Relaxed surfaces of ZrRh2Cd (Fm-3m)

Miller indices refer to the conventional cell with roughly a = 6.5 Å. A slab's termination, or an adsorbate's site, needn't be the most stable one. Unless it was free, the lattice is the bulk crystal's, which may come from another functional.

A (110) slab (7 Cd, 14 Rh and 7 Zr atoms), relaxed in r2SCAN:
28
Lattice="4.5495 0 0 0 6.434 0 0 0 28.6486" pbc="T T F"
Cd 0 3.217 7.128
Zr 0 0 7.609
Rh 2.275 1.655 7.649
Rh 2.275 4.779 7.649
Rh 0 1.623 9.722
Zr 2.275 3.217 9.738
Rh 0 4.811 9.722
Cd 2.275 0 9.813
Zr 0 0 12.031
Cd 0 3.217 12.034
Rh 2.275 1.612 12.065
Rh 2.275 4.822 12.065
Cd 2.275 0 14.324
Rh 0 1.605 14.324
Zr 2.275 3.217 14.324
Rh 0 4.829 14.324
Zr 0 0 16.617
Rh 2.275 1.612 16.584
Cd 0 3.217 16.614
Rh 2.275 4.822 16.584
Cd 2.275 0 18.836
Rh 0 1.623 18.926
Zr 2.275 3.217 18.911
Rh 0 4.811 18.926
Zr 0 0 21.04
Rh 2.275 1.655 20.999
Rh 2.275 4.779 20.999
Cd 0 3.217 21.52

A (331) slab (14 Cd, 28 Rh and 14 Zr atoms), relaxed in r2SCAN:
56
Lattice="9.099 0 0 2.2748 9.9155 0 0 0 25.3324" pbc="T T F"
Cd 4.548 3.183 7.441
Rh 2.401 1.509 8.08
Rh 6.7 1.503 8.077
Zr 6.829 9.883 8.445
Cd 2.3 6.652 8.539
Zr 2.265 9.825 8.464
Cd 6.797 6.686 8.575
Rh 4.532 8.289 8.813
Rh 9.115 8.254 8.829
Rh 4.544 5.227 9.371
Rh 9.102 5.363 9.43
Zr 2.234 3.666 9.642
Zr 6.864 3.664 9.641
Rh 9.096 2.075 10.027
Rh 4.551 2.102 10.088
Cd 2.275 0.491 10.558
Cd 6.822 0.481 10.555
Rh 2.274 8.816 10.826
Rh 6.823 8.809 10.849
Zr 4.548 7.252 11.197
Zr 9.098 7.254 11.241
Rh 2.282 5.738 11.475
Rh 6.816 5.746 11.456
Cd 4.549 4.203 11.913
Cd 9.099 4.189 11.903
Rh 6.818 2.641 12.208
Rh 2.28 2.651 12.214
Zr 4.547 1.042 12.673
Zr 9.102 1.046 12.66
Rh 4.544 9.352 13.118
Rh 9.106 9.361 13.124
Cd 2.275 7.8 13.419
Cd 6.825 7.814 13.43
Rh 4.542 6.265 13.858
Rh 9.107 6.257 13.877
Zr 6.825 4.749 14.092
Zr 2.276 4.751 14.135
Rh 4.55 3.187 14.506
Rh 9.101 3.194 14.484
Cd 2.274 1.597 14.774
Cd 6.827 1.607 14.778
Rh 2.273 9.901 15.245
Rh 4.552 0.013 15.305
Zr 4.59 8.337 15.69
Zr 9.06 8.339 15.691
Rh 6.822 6.64 15.902
Rh 2.28 6.776 15.962
Rh 2.292 3.714 16.519
Rh 6.808 3.749 16.503
Cd 9.126 5.317 16.758
Cd 4.525 5.351 16.793
Zr 9.095 2.12 16.888
Zr 4.559 2.178 16.869
Rh 2.149 0.579 17.252
Rh 6.949 0.584 17.255
Cd 2.277 8.819 17.892

A (100) slab (10 Cd, 20 Rh and 10 Zr atoms), relaxed in r2SCAN:
40
Lattice="6.434 0 0 0 6.434 0 0 0 31.085" pbc="T T F"
Rh 4.825 1.608 7.823
Rh 4.825 4.825 7.823
Cd 0.231 0 8.923
Cd 2.986 3.217 8.923
Zr 3.344 0 9.18
Zr 6.307 3.217 9.18
Rh 1.608 1.608 10.708
Rh 4.825 1.608 10.716
Rh 1.608 4.825 10.708
Rh 4.825 4.825 10.716
Zr 0.004 0 12.314
Cd 3.202 0 12.339
Cd 0.015 3.217 12.339
Zr 3.213 3.217 12.314
Rh 1.608 1.608 13.941
Rh 4.825 1.608 13.923
Rh 1.608 4.825 13.941
Rh 4.825 4.825 13.923
Zr 3.217 0 15.542
Cd 6.429 0 15.542
Zr 0 3.217 15.542
Cd 3.222 3.217 15.542
Rh 1.608 1.608 17.144
Rh 1.608 4.825 17.144
Rh 4.825 1.608 17.162
Rh 4.825 4.825 17.162
Cd 3.202 0 18.746
Cd 0.015 3.217 18.746
Zr 0.004 0 18.771
Zr 3.213 3.217 18.771
Rh 1.608 1.608 20.377
Rh 4.825 1.608 20.369
Rh 1.608 4.825 20.377
Rh 4.825 4.825 20.369
Zr 3.344 0 21.905
Zr 6.307 3.217 21.905
Cd 0.231 0 22.162
Cd 2.986 3.217 22.162
Rh 4.825 1.608 23.262
Rh 4.825 4.825 23.262

A (210) slab (16 Cd, 32 Rh and 16 Zr atoms), relaxed in r2SCAN:
64
Lattice="6.434 0 0 0 14.3869 0 0 0 26.5095" pbc="T T F"
Rh 1.691 2.051 7.792
Rh 4.743 2.051 7.792
Cd 3.217 14.196 7.793
Cd 0 7.213 8.149
Zr 0 0.103 8.321
Zr 3.217 7.03 8.45
Rh 1.592 5.144 8.979
Rh 4.842 5.144 8.979
Rh 1.633 12.347 9.046
Rh 4.801 12.347 9.046
Cd 3.217 10.114 9.306
Zr 0 10.245 9.648
Zr 3.217 2.935 9.665
Cd 0 2.982 9.653
Rh 1.64 0.736 10.345
Rh 4.794 0.736 10.345
Rh 1.622 8.002 10.332
Rh 4.812 8.002 10.332
Zr 0 5.806 11.08
Cd 0 12.976 11.136
Zr 3.217 12.954 11.052
Cd 3.217 5.764 11.153
Rh 1.62 10.745 11.74
Rh 4.814 10.745 11.74
Rh 1.596 3.607 11.853
Rh 4.838 3.607 11.853
Zr 0 1.433 12.487
Cd 3.217 1.446 12.519
Cd 0 8.642 12.559
Zr 3.217 8.644 12.554
Rh 1.629 13.666 13.248
Rh 4.805 13.666 13.248
Rh 1.588 6.476 13.261
Rh 4.846 6.476 13.261
Cd 0 4.309 13.991
Zr 3.217 4.322 14.022
Zr 0 11.497 13.956
Cd 3.217 11.499 13.95
Rh 1.621 2.148 14.656
Rh 4.813 2.148 14.656
Rh 1.597 9.397 14.77
Rh 4.837 9.397 14.77
Cd 3.217 7.165 15.373
Zr 3.217 14.335 15.43
Cd 0 14.377 15.357
Zr 0 7.188 15.457
Rh 1.577 5.019 16.165
Rh 4.857 5.019 16.165
Rh 1.595 12.139 16.177
Rh 4.839 12.139 16.177
Zr 0 2.82 16.844
Cd 3.217 2.773 16.857
Zr 3.217 9.897 16.861
Cd 0 10.028 17.204
Rh 1.625 0.61 17.531
Rh 4.809 0.61 17.531
Rh 1.584 7.795 17.463
Rh 4.85 7.795 17.463
Zr 0 13.111 18.06
Zr 3.217 5.652 18.188
Cd 3.217 12.929 18.361
Rh 1.526 3.704 18.718
Rh 4.908 3.704 18.718
Cd 0 5.946 18.716
